Relaxed structures: P63/mmc MnAs(10-10) on Pnma Sb2S3(100)

2 cells of MnAs(10-10) on 1 of Sb2S3(100), with [1-210] along [010]; the film is strained by +2.8% and −1.3% in the plane and −0.8% along its normal. The learned potential PET-MAD placed the film on the substrate, for up to three pairs of terminations. DFT then relaxed up to 6 Å on each side of the interface, with the rest of the substrate held and the rest of the film rigid, and the same atoms of each slab alone.

The interface (16 As, 16 Mn, 24 S and 16 Sb atoms), relaxed in r2SCAN+rVV10:
72
Lattice="3.8389 0 0 0 11.2201 0 0 0 50.4" pbc="T T F"
S 0.951 2.081 7.424
Sb 2.872 0.428 8.113
S 2.871 4.945 8.164
S 0.956 9.772 9.24
Sb 0.952 3.829 9.351
Sb 2.875 7.598 10.101
S 2.874 1.307 10.384
S 0.954 6.249 11.135
Sb 0.949 10.801 11.476
S 2.873 9.023 12.152
S 0.96 3.47 13.154
Sb 2.879 5.224 13.806
S 2.879 0.681 14.078
S 0.96 6.979 14.927
Sb 0.96 1.948 15.171
Sb 2.879 9.272 15.827
S 2.879 4.241 16.072
S 0.96 10.539 16.921
Sb 0.96 5.997 17.192
S 2.879 7.751 17.845
S 0.96 2.14 18.876
Sb 2.879 0.387 19.528
S 2.879 4.929 19.8
S 0.96 9.851 20.648
Sb 0.96 3.662 20.893
Sb 2.879 7.558 21.549
S 2.879 1.369 21.794
S 0.96 6.291 22.642
Sb 0.96 10.834 22.914
S 2.879 9.08 23.566
S 0.968 3.523 24.741
Sb 2.896 5.479 25.456
S 2.887 0.694 25.598
S 0.97 6.985 26.498
Sb 0.968 2.188 26.747
Sb 2.888 9.711 26.892
S 2.89 4.128 27.626
S 0.968 10.357 28.401
Sb 0.97 5.815 29.03
S 2.891 7.243 30.136
As 0.972 4.192 31.283
As 0.973 10.114 31.411
Mn 2.892 5.769 32.228
Mn 2.892 8.6 32.255
Mn 2.892 2.985 32.398
Mn 2.892 0.108 32.495
As 0.973 1.55 33.351
As 0.973 7.2 33.361
As 2.893 4.412 34.508
As 2.893 9.911 34.548
Mn 0.973 5.776 35.543
Mn 0.973 0.151 35.566
Mn 0.973 2.969 35.557
Mn 0.973 8.551 35.572
As 2.893 1.556 36.621
As 2.893 7.166 36.621
As 0.974 4.361 37.692
As 0.974 9.971 37.692
Mn 2.893 0.154 38.762
Mn 2.893 2.959 38.762
Mn 2.893 5.764 38.762
Mn 2.893 8.569 38.762
As 0.974 1.556 39.832
As 0.974 7.166 39.832
As 2.893 4.361 40.902
As 2.893 9.971 40.902
Mn 0.974 0.154 41.972
Mn 0.974 2.959 41.972
Mn 0.974 5.764 41.972
Mn 0.974 8.569 41.972
As 2.893 1.556 43.042
As 2.893 7.166 43.042

The strained slab of P63/mmc MnAs(10-10) alone (16 As and 16 Mn atoms), relaxed in r2SCAN+rVV10:
32
Lattice="3.8389 0 0 0 11.2201 0 0 0 25.6" pbc="T T F"
As 0.981 4.34 6.971
As 0.981 9.95 6.971
Mn 2.901 0.076 8.046
Mn 2.901 2.995 8.047
Mn 2.901 5.686 8.046
Mn 2.901 8.605 8.047
As 0.981 1.536 8.957
As 0.981 7.146 8.957
As 2.9 4.341 10.224
As 2.9 9.951 10.224
Mn 0.981 0.145 11.193
Mn 0.981 2.926 11.193
Mn 0.981 5.755 11.193
Mn 0.981 8.537 11.193
As 2.9 1.536 12.265
As 2.9 7.146 12.265
As 0.981 4.341 13.335
As 0.981 9.951 13.335
Mn 2.9 0.133 14.405
Mn 2.9 2.939 14.405
Mn 2.9 5.744 14.405
Mn 2.9 8.549 14.405
As 0.981 1.536 15.475
As 0.981 7.146 15.475
As 2.9 4.341 16.545
As 2.9 9.951 16.545
Mn 0.981 0.133 17.615
Mn 0.981 2.939 17.615
Mn 0.981 5.744 17.615
Mn 0.981 8.549 17.615
As 2.9 1.536 18.685
As 2.9 7.146 18.685
